Relaxed surfaces of FeNi4O5 (I4/m)

Miller indices refer to the conventional cell with roughly a = 6.7 Å, c = 4.2 Å. A slab's termination, or an adsorbate's site, needn't be the most stable one. Unless it was free, the lattice is the bulk crystal's, which may come from another functional.

A (310) slab (8 Fe, 32 Ni and 40 O atoms), relaxed in r2SCAN+U:
80
Lattice="8.3451 0 0 -2.0805 10.5906 0 0 0 20.6046" pbc="T T F"
O -0.002 4.228 7.109
Fe 2.081 4.224 7.092
O 4.169 4.227 7.11
Fe 6.254 4.224 7.095
O 2.085 6.418 7.141
O 6.257 6.415 7.143
O 2.088 10.575 7.097
O 6.259 10.575 7.099
O 2.08 2.036 7.172
O 6.253 2.038 7.175
Ni -0.008 2.063 7.192
Ni 4.164 2.063 7.191
Ni -0.003 6.389 7.163
Ni 4.168 6.389 7.164
O -0.004 8.479 7.183
Ni 2.082 8.48 7.192
O 4.17 8.479 7.185
Ni 6.254 8.479 7.193
Ni -0.002 10.567 7.168
Ni 4.17 10.568 7.171
Ni 2.085 2.138 9.243
Ni 6.258 2.138 9.247
O -0.001 2.174 9.243
O 4.175 2.174 9.243
Ni -0.003 4.239 9.232
Ni 4.169 4.239 9.233
O 0.003 6.343 9.192
Ni 2.087 6.347 9.211
O 4.176 6.345 9.193
Ni 6.26 6.344 9.215
Fe 4.169 0.002 9.254
Fe 8.344 0.001 9.255
O 2.084 4.248 9.272
O 6.256 4.247 9.275
O 2.087 8.423 9.265
O 6.257 8.419 9.269
Ni -0.001 8.454 9.25
Ni 4.172 8.456 9.252
O 0.001 10.583 9.26
O 4.174 10.583 9.265
O 2.081 2.113 11.312
O 6.255 2.113 11.329
O 2.086 6.369 11.348
O 0 8.522 11.349
Ni 2.079 0.011 11.396
O 4.165 0.012 11.42
Ni 6.252 0.026 11.397
O 8.333 0.011 11.42
Ni 0.005 2.119 11.372
Ni 4.16 2.119 11.373
O -0.008 4.186 11.357
Ni 2.082 4.22 11.355
O 4.169 4.188 11.356
Ni 6.254 4.209 11.357
Fe -0.003 6.354 11.357
Fe 4.168 6.359 11.359
O 6.256 6.351 11.361
Ni 2.087 8.498 11.364
O 4.173 8.538 11.36
Ni 6.258 8.493 11.367
O 6.263 4.234 13.447
Ni 0.022 4.277 13.413
O 2.09 4.346 13.424
Ni 4.162 4.273 13.412
Ni 2.093 6.385 13.44
Ni 6.26 6.363 13.445
Ni 0.001 8.461 13.421
O 2.103 8.473 13.435
Ni 4.18 8.482 13.425
O 6.249 8.47 13.434
Ni -2.067 10.577 13.447
Ni 2.072 10.574 13.448
O 6.253 0.023 13.49
O 0.067 2.131 13.481
Fe 2.088 2.131 13.516
O 4.104 2.131 13.473
Fe 6.261 2.131 13.514
O -0.015 6.363 13.516
O 4.188 6.368 13.515
O 0.001 10.503 13.465

A (310) slab with OH added as an adsorbate (8 Fe, 1 H, 32 Ni and 41 O atoms, net moment 1 μB), relaxed in r2SCAN+U with the first 20 atoms held:
82
Lattice="8.3451 0 0 -2.0805 10.5906 0 0 0 20.6046" pbc="T T F"
Fe 2.082 4.225 5.841
Fe 6.254 4.226 5.84
O 2.087 10.576 5.844
O 6.261 10.577 5.845
O 2.08 2.04 5.925
O 6.252 2.039 5.926
Ni -0.008 2.065 5.941
Ni 4.165 2.064 5.941
O -0.003 4.224 5.86
O 4.17 4.224 5.86
Ni -0.003 6.389 5.908
O 2.086 6.414 5.885
Ni 4.169 6.389 5.908
O 6.257 6.412 5.886
O -0.004 8.479 5.928
Ni 2.083 8.479 5.936
O 4.171 8.48 5.926
Ni 6.255 8.478 5.936
Ni -0.002 10.568 5.916
Ni 4.171 10.568 5.916
O 0.004 6.344 7.936
O 4.175 6.343 7.936
Fe 8.342 -0.001 8
Ni 2.086 2.138 8.004
Ni 6.258 2.138 7.995
O 0.006 2.173 7.994
O 4.167 2.173 7.996
Ni -0.004 4.239 7.979
O 2.084 4.241 8.021
Ni 4.17 4.239 7.979
O 6.256 4.245 8.019
Ni 2.087 6.343 7.958
Ni 6.26 6.345 7.957
O 2.085 8.419 8.009
O 6.259 8.42 8.008
Ni -0.001 8.455 7.996
Ni 4.172 8.453 7.995
O 0.002 10.589 8.007
Fe 2.091 10.589 7.999
O 4.174 10.583 8.005
Ni 2.08 0.032 10.137
Ni 6.252 0.012 10.141
Ni 0.003 2.119 10.117
O 2.085 2.114 10.137
Ni 4.165 2.118 10.12
O 6.253 2.112 10.071
O -0.009 4.19 10.101
Ni 2.081 4.204 10.097
O 4.17 4.187 10.099
Ni 6.255 4.218 10.101
Fe -0.004 6.359 10.101
O 2.084 6.356 10.1
Fe 4.169 6.356 10.101
O 6.257 6.366 10.097
O 0.001 8.534 10.099
Ni 2.086 8.493 10.108
O 4.173 8.524 10.097
Ni 6.261 8.496 10.108
O 4.167 0.011 10.161
O 8.333 0.009 10.163
O 2.088 4.234 12.144
O 2.083 0.022 12.182
O -0.01 2.131 12.19
O 4.171 2.131 12.215
Ni -0.002 4.279 12.16
Ni 4.181 4.283 12.153
O 6.258 4.317 12.173
Ni 2.085 6.363 12.184
Ni 6.264 6.378 12.188
Ni 0.006 8.482 12.163
O 2.078 8.47 12.174
Ni 4.175 8.468 12.168
O 6.273 8.472 12.176
O 4.173 10.534 12.211
Ni 2.095 10.568 12.187
Ni 6.256 10.569 12.193
Fe 6.262 2.13 12.251
O 0.012 6.367 12.254
O 4.158 6.365 12.257
Fe 2.074 2.13 12.477
O 1.976 2.139 14.322
H 2.791 2.18 14.828

A (310) slab (8 Fe, 32 Ni and 40 O atoms), relaxed in r2SCAN+U with the first 20 atoms held:
80
Lattice="8.3451 0 0 -2.0805 10.5906 0 0 0 20.6046" pbc="T T F"
Fe 2.082 4.225 5.841
Fe 6.254 4.226 5.84
O 2.087 10.576 5.844
O 6.261 10.577 5.845
O 2.08 2.04 5.925
O 6.252 2.039 5.926
Ni -0.008 2.065 5.941
Ni 4.165 2.064 5.941
O -0.003 4.224 5.86
O 4.17 4.224 5.86
Ni -0.003 6.389 5.908
O 2.086 6.414 5.885
Ni 4.169 6.389 5.908
O 6.257 6.412 5.886
O -0.004 8.479 5.928
Ni 2.083 8.479 5.936
O 4.171 8.48 5.926
Ni 6.255 8.478 5.936
Ni -0.002 10.568 5.916
Ni 4.171 10.568 5.916
O 0.003 6.342 7.936
O 4.176 6.343 7.936
Fe 4.171 0 8.001
Fe 8.343 0 8.001
Ni 2.086 2.139 7.995
Ni 6.258 2.138 7.996
O 0.001 2.173 7.996
O 4.173 2.173 7.996
Ni -0.003 4.239 7.981
O 2.084 4.245 8.023
Ni 4.169 4.239 7.982
O 6.256 4.245 8.023
Ni 2.087 6.344 7.957
Ni 6.26 6.345 7.957
O 2.086 8.421 8.009
O 6.258 8.421 8.008
Ni -0.001 8.455 7.995
Ni 4.172 8.454 7.995
O 0.002 10.585 8.008
O 4.174 10.584 8.008
Ni 2.08 0.013 10.145
Ni 6.252 0.013 10.144
Ni -0.002 2.119 10.123
O 2.083 2.112 10.079
Ni 4.17 2.118 10.123
O 6.255 2.112 10.077
O -0.007 4.185 10.107
Ni 2.081 4.219 10.107
O 4.167 4.185 10.107
Ni 6.254 4.218 10.105
Fe -0.004 6.357 10.101
O 2.084 6.362 10.095
Fe 4.169 6.357 10.101
O 6.257 6.363 10.094
O 0 8.527 10.094
Ni 2.087 8.494 10.107
O 4.173 8.527 10.095
Ni 6.26 8.495 10.107
O 4.164 0.013 10.166
O 8.335 0.014 10.167
O -0.006 2.133 12.243
O 4.172 2.131 12.244
Ni 0.003 4.296 12.162
O 2.087 4.318 12.176
Ni 4.176 4.297 12.162
O 6.259 4.319 12.18
Ni 2.089 6.382 12.187
Ni 6.261 6.38 12.186
Ni 0.004 8.468 12.167
O 2.089 8.469 12.176
Ni 4.177 8.47 12.166
O 6.262 8.469 12.176
O 0.002 10.535 12.214
O 4.174 10.534 12.218
Ni 2.09 10.557 12.194
Ni 6.262 10.557 12.194
Fe 2.086 2.132 12.265
Fe 6.259 2.132 12.264
O -0.001 6.372 12.259
O 4.172 6.372 12.259

A (310) slab with O added as an adsorbate (8 Fe, 32 Ni and 41 O atoms, net moment 2 μB), relaxed in r2SCAN+U with the first 20 atoms held:
81
Lattice="8.3451 0 0 -2.0805 10.5906 0 0 0 20.6046" pbc="T T F"
Fe 2.082 4.225 5.841
Fe 6.254 4.226 5.84
O 2.087 10.576 5.844
O 6.261 10.577 5.845
O 2.08 2.04 5.925
O 6.252 2.039 5.926
Ni -0.008 2.065 5.941
Ni 4.165 2.064 5.941
O -0.003 4.224 5.86
O 4.17 4.224 5.86
Ni -0.003 6.389 5.908
O 2.086 6.414 5.885
Ni 4.169 6.389 5.908
O 6.257 6.412 5.886
O -0.004 8.479 5.928
Ni 2.083 8.479 5.936
O 4.171 8.48 5.926
Ni 6.255 8.478 5.936
Ni -0.002 10.568 5.916
Ni 4.171 10.568 5.916
O 0.002 6.342 7.935
O 4.177 6.344 7.935
O 6.255 0.01 8.013
Ni 2.086 2.138 7.992
Ni 6.259 2.14 7.997
O -0.013 2.172 7.995
O 4.186 2.173 7.995
Ni -0.002 4.24 7.981
O 2.084 4.244 8.017
Ni 4.169 4.24 7.981
O 6.256 4.23 8.026
Ni 2.087 6.345 7.958
Ni 6.26 6.343 7.959
O 2.087 8.42 8.007
O 6.257 8.418 8.007
Ni -0.001 8.452 7.996
Ni 4.172 8.454 7.996
O 0.002 10.584 8.003
Fe 2.088 10.587 8.001
Fe 6.265 10.586 8.001
Ni 2.079 0.01 10.142
Ni 6.251 0.011 10.146
Ni 0.002 2.117 10.111
O 2.083 2.111 10.061
Ni 4.165 2.117 10.113
O -0.005 4.19 10.097
Ni 2.081 4.219 10.102
O 4.164 4.19 10.096
Ni 6.254 4.219 10.109
Fe -0.003 6.357 10.104
O 2.085 6.363 10.094
Fe 4.168 6.357 10.104
O 6.256 6.36 10.095
O 0 8.524 10.096
Ni 2.086 8.492 10.11
O 4.173 8.527 10.094
Ni 6.26 8.492 10.11
O 4.161 0.005 10.16
O 8.338 0.005 10.159
O 6.256 2.109 10.222
O -0.009 2.13 12.17
O 4.176 2.131 12.168
Ni 0.001 4.281 12.159
O 2.087 4.308 12.17
Ni 4.176 4.281 12.158
O 6.259 4.284 12.156
Ni 2.087 6.375 12.19
Ni 6.262 6.377 12.192
Ni 0.003 8.471 12.171
O 2.093 8.468 12.176
Ni 4.176 8.468 12.172
O 6.257 8.47 12.175
O 0.001 10.542 12.209
Ni 2.09 10.567 12.192
O 4.173 10.566 12.192
Ni 6.26 10.569 12.191
Fe 2.085 2.131 12.255
Fe 6.255 2.13 12.321
O -0.006 6.367 12.256
O 4.176 6.369 12.253
O 6.254 2.123 14.041

A (310) slab with O added as an adsorbate (8 Fe, 32 Ni and 41 O atoms), relaxed in r2SCAN+U with the first 20 atoms held:
81
Lattice="8.3451 0 0 -2.0805 10.5906 0 0 0 20.6046" pbc="T T F"
Fe 2.082 4.225 5.841
Fe 6.254 4.226 5.84
O 2.087 10.576 5.844
O 6.261 10.577 5.845
O 2.08 2.04 5.925
O 6.252 2.039 5.926
Ni -0.008 2.065 5.941
Ni 4.165 2.064 5.941
O -0.003 4.224 5.86
O 4.17 4.224 5.86
Ni -0.003 6.389 5.908
O 2.086 6.414 5.885
Ni 4.169 6.389 5.908
O 6.257 6.412 5.886
O -0.004 8.479 5.928
Ni 2.083 8.479 5.936
O 4.171 8.48 5.926
Ni 6.255 8.478 5.936
Ni -0.002 10.568 5.916
Ni 4.171 10.568 5.916
O 0.004 6.342 7.936
O 4.177 6.344 7.936
Ni 2.085 2.138 7.996
Ni 6.258 2.138 8.004
O -0.004 2.173 7.997
O 4.178 2.173 7.995
Ni -0.001 4.239 7.979
O 2.085 4.245 8.019
Ni 4.169 4.24 7.98
O 6.257 4.241 8.02
Ni 2.088 6.345 7.957
Ni 6.261 6.343 7.958
O 2.087 8.42 8.008
O 6.259 8.419 8.009
Ni 0 8.453 7.996
Ni 4.173 8.455 7.996
Fe -2.08 10.589 8
O 0.003 10.584 8.006
Fe 2.089 10.589 8
O 4.175 10.588 8.007
Ni 2.081 0.013 10.142
Ni 6.254 0.03 10.136
Ni -0.007 2.118 10.12
O 2.081 2.112 10.075
Ni 4.175 2.119 10.115
O 6.255 2.114 10.135
O 0 4.186 10.1
Ni 2.084 4.218 10.103
O 4.165 4.189 10.101
Ni 6.255 4.206 10.096
Fe -0.001 6.357 10.101
O 2.087 6.365 10.098
Fe 4.171 6.358 10.102
O 6.259 6.357 10.099
O 0.002 8.525 10.098
Ni 2.09 8.496 10.109
O 4.176 8.533 10.098
Ni 6.261 8.493 10.108
O 4.162 0.01 10.163
O 8.341 0.012 10.161
O 6.267 4.238 12.137
O 6.261 0.02 12.179
O -0.012 2.131 12.215
O 4.168 2.13 12.183
Ni 0.012 4.289 12.156
O 2.089 4.312 12.174
Ni 4.177 4.279 12.163
Ni 2.095 6.378 12.19
Ni 6.262 6.365 12.185
Ni 0.006 8.469 12.171
O 2.104 8.473 12.176
Ni 4.181 8.48 12.164
O 6.254 8.47 12.173
O 0.001 10.538 12.212
Ni -2.075 10.562 12.19
Ni 2.088 10.569 12.195
Fe 2.085 2.131 12.259
O -0.009 6.367 12.255
O 4.187 6.366 12.253
Fe 6.266 2.13 12.465
O 5.947 2.147 14.25

A (310) slab with O added as an adsorbate (8 Fe, 32 Ni and 41 O atoms), relaxed in r2SCAN+U with the first 20 atoms held:
81
Lattice="8.3451 0 0 -2.0805 10.5906 0 0 0 20.6046" pbc="T T F"
Fe 2.082 4.225 5.841
Fe 6.254 4.226 5.84
O 2.087 10.576 5.844
O 6.261 10.577 5.845
O 2.08 2.04 5.925
O 6.252 2.039 5.926
Ni -0.008 2.065 5.941
Ni 4.165 2.064 5.941
O -0.003 4.224 5.86
O 4.17 4.224 5.86
Ni -0.003 6.389 5.908
O 2.086 6.414 5.885
Ni 4.169 6.389 5.908
O 6.257 6.412 5.886
O -0.004 8.479 5.928
Ni 2.083 8.479 5.936
O 4.171 8.48 5.926
Ni 6.255 8.478 5.936
Ni -0.002 10.568 5.916
Ni 4.171 10.568 5.916
O 0.005 6.343 7.931
O 4.177 6.342 7.932
Fe 0.002 0.004 8.019
Ni 2.08 2.135 8.007
Ni 6.254 2.139 7.992
O 0.003 2.168 7.998
O 4.162 2.169 7.994
Ni -0.008 4.235 7.976
O 2.08 4.237 8.022
Ni 4.166 4.235 7.976
O 6.252 4.249 8.016
Ni 2.089 6.341 7.953
Ni 6.261 6.352 7.956
O 2.09 8.419 8.006
O 6.266 8.432 8.014
Ni 0.003 8.453 7.996
Ni 4.181 8.453 7.993
O -0.001 10.589 8.019
Fe 2.096 10.588 7.998
O 4.186 10.583 8.008
Ni 2.097 0.009 10.143
Ni 6.272 0.013 10.128
Ni -0.026 2.126 10.145
O 2.071 2.098 10.133
Ni 4.159 2.11 10.129
O 6.235 2.111 10.051
O -0.015 4.196 10.088
Ni 2.071 4.209 10.095
O 4.15 4.185 10.096
Ni 6.24 4.226 10.09
O 2.085 6.338 10.086
Fe -0.005 6.351 10.086
Fe 4.175 6.356 10.09
O 6.26 6.377 10.085
O 0.017 8.523 10.096
Ni 2.104 8.478 10.103
O 4.193 8.524 10.084
Ni 6.277 8.52 10.138
O 2.1 10.588 10.151
O 0.027 0.033 10.253
Ni 4.183 4.297 12.149
O 4.206 2.137 12.227
O -0.189 2.263 12.215
Ni -0.066 4.302 12.152
O 2.081 4.291 12.189
O 6.22 4.381 12.157
Ni 2.103 6.354 12.178
O 4.166 6.354 12.249
Ni 6.249 6.399 12.182
Ni 0.028 8.344 12.173
O 2.136 8.394 12.157
Ni 4.2 8.429 12.158
O 6.284 8.471 12.197
O 0.316 10.292 12.174
Ni 2.226 10.549 12.191
O 4.165 10.484 12.192
Ni 8.177 0.085 12.328
Fe 6.191 2.205 12.259
O 0.005 6.336 12.258
Fe 2.033 2.304 12.351
O 1.575 0.493 13.094

A (310) slab with O added as an adsorbate (8 Fe, 32 Ni and 41 O atoms, net moment 2 μB), relaxed in r2SCAN+U with the first 20 atoms held:
81
Lattice="8.3451 0 0 -2.0805 10.5906 0 0 0 20.6046" pbc="T T F"
Fe 2.082 4.225 5.841
Fe 6.254 4.226 5.84
O 2.087 10.576 5.844
O 6.261 10.577 5.845
O 2.08 2.04 5.925
O 6.252 2.039 5.926
Ni -0.008 2.065 5.941
Ni 4.165 2.064 5.941
O -0.003 4.224 5.86
O 4.17 4.224 5.86
Ni -0.003 6.389 5.908
O 2.086 6.414 5.885
Ni 4.169 6.389 5.908
O 6.257 6.412 5.886
O -0.004 8.479 5.928
Ni 2.083 8.479 5.936
O 4.171 8.48 5.926
Ni 6.255 8.478 5.936
Ni -0.002 10.568 5.916
Ni 4.171 10.568 5.916
O 0.003 6.345 7.938
O 4.176 6.347 7.939
Ni 2.085 2.139 7.995
Ni 6.258 2.139 7.995
O -0.002 2.173 7.99
O 4.176 2.173 7.99
Ni -0.002 4.241 7.979
O 2.084 4.247 8.019
Ni 4.168 4.24 7.978
O 6.256 4.245 8.017
Ni 2.087 6.345 7.959
Ni 6.26 6.343 7.961
O 2.087 8.419 8.012
O 6.258 8.416 8.014
Ni -0.001 8.452 7.999
Ni 4.172 8.455 7.999
Fe -2.08 10.587 7.999
O 0.002 10.582 8.006
Fe 2.088 10.588 7.999
O 4.175 10.585 8.004
Ni 2.08 0.013 10.143
Ni 6.253 0.037 10.13
Ni -0.012 2.118 10.106
O 2.083 2.112 10.079
Ni 4.178 2.118 10.106
O 6.257 2.114 10.12
O -0.002 4.193 10.094
Ni 2.081 4.218 10.103
O 4.16 4.192 10.094
Ni 6.253 4.196 10.092
Fe -0.004 6.355 10.108
O 2.086 6.366 10.108
Fe 4.169 6.356 10.105
O 6.255 6.352 10.117
O 0 8.523 10.109
Ni 2.088 8.498 10.116
O 4.174 8.539 10.114
Ni 6.258 8.496 10.115
O 4.159 0.005 10.158
O 8.342 0.005 10.158
O 6.257 4.15 12.125
Ni 4.182 0.004 12.191
Ni 8.332 0.007 12.19
O 6.256 0.119 12.162
O -0.058 2.134 12.162
Fe 2.085 2.132 12.248
O 4.227 2.131 12.159
Ni -0.011 4.257 12.159
O 2.087 4.295 12.178
Ni 4.185 4.256 12.157
Ni 2.087 6.366 12.196
Ni 6.262 6.378 12.196
Ni 0.004 8.482 12.178
O 2.111 8.474 12.186
Ni 4.177 8.466 12.173
O 6.24 8.479 12.185
O 0.002 10.558 12.215
O -0.024 6.363 12.265
O 4.195 6.361 12.26
Fe 6.256 2.133 12.387
O 6.255 2.149 13.991

A (310) slab with O added as an adsorbate (8 Fe, 32 Ni and 41 O atoms), relaxed in r2SCAN+U with the first 20 atoms held:
81
Lattice="8.3451 0 0 -2.0805 10.5906 0 0 0 20.6046" pbc="T T F"
Fe 2.082 4.225 5.841
Fe 6.254 4.226 5.84
O 2.087 10.576 5.844
O 6.261 10.577 5.845
O 2.08 2.04 5.925
O 6.252 2.039 5.926
Ni -0.008 2.065 5.941
Ni 4.165 2.064 5.941
O -0.003 4.224 5.86
O 4.17 4.224 5.86
Ni -0.003 6.389 5.908
O 2.086 6.414 5.885
Ni 4.169 6.389 5.908
O 6.257 6.412 5.886
O -0.004 8.479 5.928
Ni 2.083 8.479 5.936
O 4.171 8.48 5.926
Ni 6.255 8.478 5.936
Ni -0.002 10.568 5.916
Ni 4.171 10.568 5.916
O 0.003 6.345 7.938
O 4.176 6.344 7.936
O 6.255 -0.001 8.007
Ni 2.085 2.138 7.994
Ni 6.258 2.139 8
O -0.004 2.173 7.99
O 4.178 2.173 7.99
Ni -0.002 4.241 7.979
O 2.084 4.247 8.02
Ni 4.168 4.24 7.979
O 6.256 4.239 8.02
Ni 2.087 6.343 7.96
Ni 6.26 6.345 7.958
O 2.085 8.416 8.012
O 6.259 8.419 8.009
Ni -0.001 8.454 7.999
Ni 4.172 8.453 7.997
O 0.002 10.581 8.007
Fe 2.089 10.587 7.999
Fe 6.264 10.588 7.999
Ni 2.08 0.027 10.141
Ni 6.252 0.02 10.134
Ni -0.017 2.118 10.107
O 2.083 2.111 10.072
Ni 4.18 2.117 10.107
O 0 4.194 10.095
Ni 2.081 4.204 10.103
O 4.159 4.192 10.096
Ni 6.254 4.212 10.094
O 2.083 6.349 10.113
Fe -0.004 6.359 10.106
Fe 4.169 6.355 10.104
O 6.258 6.367 10.097
O 0.001 8.538 10.112
Ni 2.086 8.492 10.114
O 4.172 8.525 10.098
Ni 6.26 8.497 10.112
O 4.157 0.001 10.159
O 8.342 0.004 10.159
O 6.254 2.113 10.15
O 4.267 2.124 12.148
O 6.261 4.289 12.128
O 2.083 0.046 12.235
O -0.094 2.133 12.151
O 2.089 4.208 12.195
Ni -0.016 4.26 12.157
Ni 4.197 4.265 12.156
Ni 2.088 6.36 12.197
Ni 6.264 6.372 12.186
Ni 0.006 8.483 12.177
O 2.083 8.472 12.181
Ni 4.176 8.47 12.167
O 6.269 8.476 12.181
Ni 2.108 10.584 12.189
O 4.175 10.561 12.168
Ni 6.244 10.585 12.19
Fe 2.087 2.129 12.271
O 0.008 6.362 12.259
O 4.164 6.358 12.258
Fe 6.256 2.125 12.433
O 6.252 2.142 14.059

A (310) slab with O2H added as an adsorbate (8 Fe, 1 H, 32 Ni and 42 O atoms, net moment 1 μB), relaxed in r2SCAN+U with the first 20 atoms held:
83
Lattice="8.3451 0 0 -2.0805 10.5906 0 0 0 20.6046" pbc="T T F"
Fe 2.082 4.225 5.841
Fe 6.254 4.226 5.84
O 2.087 10.576 5.844
O 6.261 10.577 5.845
O 2.08 2.04 5.925
O 6.252 2.039 5.926
Ni -0.008 2.065 5.941
Ni 4.165 2.064 5.941
O -0.003 4.224 5.86
O 4.17 4.224 5.86
Ni -0.003 6.389 5.908
O 2.086 6.414 5.885
Ni 4.169 6.389 5.908
O 6.257 6.412 5.886
O -0.004 8.479 5.928
Ni 2.083 8.479 5.936
O 4.171 8.48 5.926
Ni 6.255 8.478 5.936
Ni -0.002 10.568 5.916
Ni 4.171 10.568 5.916
O 0.006 6.344 7.935
O 4.176 6.343 7.938
O 2.083 0 8.001
Ni 2.085 2.139 7.999
Ni 6.254 2.138 7.992
O 0.006 2.173 7.988
O 4.163 2.174 7.996
Ni -0.004 4.241 7.977
O 2.085 4.239 8.026
Ni 4.169 4.24 7.981
O 6.254 4.248 8.019
Ni 2.089 6.342 7.959
Ni 6.26 6.348 7.959
O 2.089 8.416 8.01
O 6.26 8.42 8.012
Ni 0.001 8.453 7.993
Ni 4.176 8.454 7.998
Fe 2.098 10.588 7.998
O 4.177 10.583 8.007
Fe 6.26 10.586 8.007
Ni 2.081 0.018 10.114
Ni -0.011 2.118 10.091
O 2.083 2.112 10.145
Ni 4.165 2.117 10.12
O 6.239 2.12 10.063
O -0.005 4.199 10.087
Ni 2.08 4.204 10.107
O 4.162 4.186 10.106
Ni 6.252 4.223 10.1
O 2.088 6.345 10.11
Fe -0.003 6.359 10.099
Fe 4.173 6.359 10.106
O 6.259 6.37 10.101
O 0.009 8.525 10.089
Ni 2.095 8.492 10.108
O 4.178 8.523 10.105
Ni 6.264 8.507 10.126
O 4.179 0.012 10.15
Ni 6.265 0.015 10.154
O 8.333 0.003 10.186
O 2.128 0.009 12.128
O -0.029 2.179 12.113
Ni -0.007 4.28 12.148
Ni 0.017 8.479 12.146
O 4.146 2.141 12.23
Fe 6.254 2.132 12.249
O 2.092 4.193 12.189
Ni 4.187 4.286 12.16
O 6.255 4.323 12.169
Ni 2.093 6.368 12.191
Ni 6.269 6.385 12.193
O 2.088 8.466 12.173
Ni 4.191 8.483 12.175
O 6.288 8.472 12.2
O 4.172 10.549 12.222
Ni 2.11 10.57 12.18
Ni 0.029 0.034 12.282
O 0.024 6.364 12.258
O 4.158 6.367 12.264
Fe 2.059 2.105 12.386
O 1.651 1.722 14.242
O 0.582 0.73 14.321
H 1.037 0.038 14.818

A (310) slab (8 Fe, 32 Ni and 40 O atoms), relaxed in r2SCAN+U with the first 20 atoms held:
80
Lattice="8.3451 0 0 -2.0805 10.5906 0 0 0 20.6046" pbc="T T F"
Fe 2.082 4.225 5.841
Fe 6.254 4.226 5.84
O 2.087 10.576 5.844
O 6.261 10.577 5.845
O 2.08 2.04 5.925
O 6.252 2.039 5.926
Ni -0.008 2.065 5.941
Ni 4.165 2.064 5.941
O -0.003 4.224 5.86
O 4.17 4.224 5.86
Ni -0.003 6.389 5.908
O 2.086 6.414 5.885
Ni 4.169 6.389 5.908
O 6.257 6.412 5.886
O -0.004 8.479 5.928
Ni 2.083 8.479 5.936
O 4.171 8.48 5.926
Ni 6.255 8.478 5.936
Ni -0.002 10.568 5.916
Ni 4.171 10.568 5.916
O 0.004 6.345 7.939
O 4.176 6.343 7.937
Fe 4.171 -0.001 8
Fe 8.342 0.001 8
Ni 2.085 2.139 7.994
Ni 6.258 2.139 7.992
O 0.003 2.174 7.991
O 4.171 2.173 7.993
Ni -0.003 4.239 7.98
O 2.084 4.248 8.024
Ni 4.17 4.238 7.98
O 6.256 4.248 8.022
Ni 2.087 6.344 7.959
Ni 6.26 6.346 7.957
O 2.085 8.418 8.012
O 6.26 8.422 8.009
Ni 0 8.455 7.997
Ni 4.172 8.453 7.995
O 0.003 10.582 8.01
O 4.174 10.581 8.007
Ni 2.08 0.027 10.143
Ni 6.252 0.011 10.143
Ni -0.013 2.119 10.121
O 2.082 2.112 10.074
Ni 4.178 2.118 10.12
O 6.254 2.112 10.059
O -0.004 4.188 10.105
Ni 2.081 4.208 10.105
O 4.164 4.186 10.105
Ni 6.254 4.22 10.103
O 2.083 6.35 10.109
Fe -0.004 6.361 10.106
Fe 4.17 6.354 10.104
O 6.259 6.37 10.094
O 0.002 8.54 10.107
Ni 2.087 8.492 10.113
O 4.173 8.521 10.095
Ni 6.261 8.498 10.11
O 4.161 0.01 10.165
O 8.339 0.013 10.165
O 2.082 0.032 12.238
O -0.072 2.133 12.221
O 4.244 2.129 12.227
O 2.089 4.226 12.196
Ni -0.013 4.275 12.16
Ni 4.194 4.276 12.161
O 6.261 4.348 12.171
Ni 2.087 6.363 12.192
Ni 6.266 6.387 12.186
Ni 0.009 8.484 12.172
O 2.077 8.47 12.18
Ni 4.175 8.461 12.168
O 6.278 8.475 12.18
O 4.176 10.503 12.21
Ni 2.109 10.578 12.193
Ni 6.246 10.575 12.193
Fe 2.088 2.13 12.261
Fe 6.261 2.131 12.265
O 0.016 6.369 12.261
O 4.157 6.362 12.262

A (310) slab with OH added as an adsorbate (8 Fe, 1 H, 32 Ni and 41 O atoms, net moment 1 μB), relaxed in r2SCAN+U with the first 20 atoms held:
82
Lattice="8.3451 0 0 -2.0805 10.5906 0 0 0 20.6046" pbc="T T F"
Fe 2.082 4.225 5.841
Fe 6.254 4.226 5.84
O 2.087 10.576 5.844
O 6.261 10.577 5.845
O 2.08 2.04 5.925
O 6.252 2.039 5.926
Ni -0.008 2.065 5.941
Ni 4.165 2.064 5.941
O -0.003 4.224 5.86
O 4.17 4.224 5.86
Ni -0.003 6.389 5.908
O 2.086 6.414 5.885
Ni 4.169 6.389 5.908
O 6.257 6.412 5.886
O -0.004 8.479 5.928
Ni 2.083 8.479 5.936
O 4.171 8.48 5.926
Ni 6.255 8.478 5.936
Ni -0.002 10.568 5.916
Ni 4.171 10.568 5.916
O 0.002 6.343 7.937
Fe 0 0.001 8.004
Ni 2.084 2.138 7.997
Ni 6.259 2.138 7.997
O 0.001 2.18 7.998
O 4.173 2.176 7.997
Ni -0.004 4.242 7.976
O 2.083 4.248 8.018
Ni 4.169 4.235 7.976
O 6.256 4.248 8.016
Ni 2.081 6.346 7.962
O 4.174 6.34 7.994
Ni 6.267 6.346 7.957
O 2.087 8.42 8.003
O 6.261 8.421 7.998
Ni 0.003 8.454 7.988
Ni 4.173 8.464 7.983
O 0.002 10.583 8.008
Fe 2.089 10.587 8.003
O 4.175 10.583 8.009
Ni 2.078 0.001 10.147
Ni -0.004 2.123 10.124
O 2.084 2.12 10.069
Ni 4.17 2.118 10.118
O 6.253 2.122 10.066
O -0.007 4.249 10.098
Ni 2.079 4.224 10.109
Ni 6.252 4.226 10.109
O 4.165 4.263 10.08
Fe -0.002 6.359 10.108
O 2.159 6.354 10.086
Fe 4.174 6.4 10.13
O 6.186 6.355 10.074
O 4.176 8.43 10.053
O 0.013 8.46 10.069
Ni 2.101 8.487 10.125
Ni 6.259 8.489 10.105
Ni 4.172 10.583 10.148
O 4.161 0.011 10.157
O 8.338 0.017 10.16
O 4.169 6.286 12.086
O 6.316 8.46 12.11
O 0.001 2.145 12.22
O 4.162 2.14 12.213
Ni 4.174 4.25 12.163
Ni 0 4.286 12.176
O 2.083 4.312 12.168
O 6.26 4.314 12.169
O 0.002 6.35 12.237
Ni 2.084 6.383 12.2
Ni 6.262 6.397 12.21
Ni 0.004 8.466 12.178
O 2.053 8.459 12.163
O 0.002 10.539 12.194
Ni 2.096 10.541 12.196
Ni 6.245 10.524 12.209
O 4.165 10.579 12.16
Fe 2.078 2.117 12.267
Fe 6.267 2.123 12.267
Ni 4.188 8.501 12.485
O 4.467 8.307 14.333
H 3.674 8.411 14.865
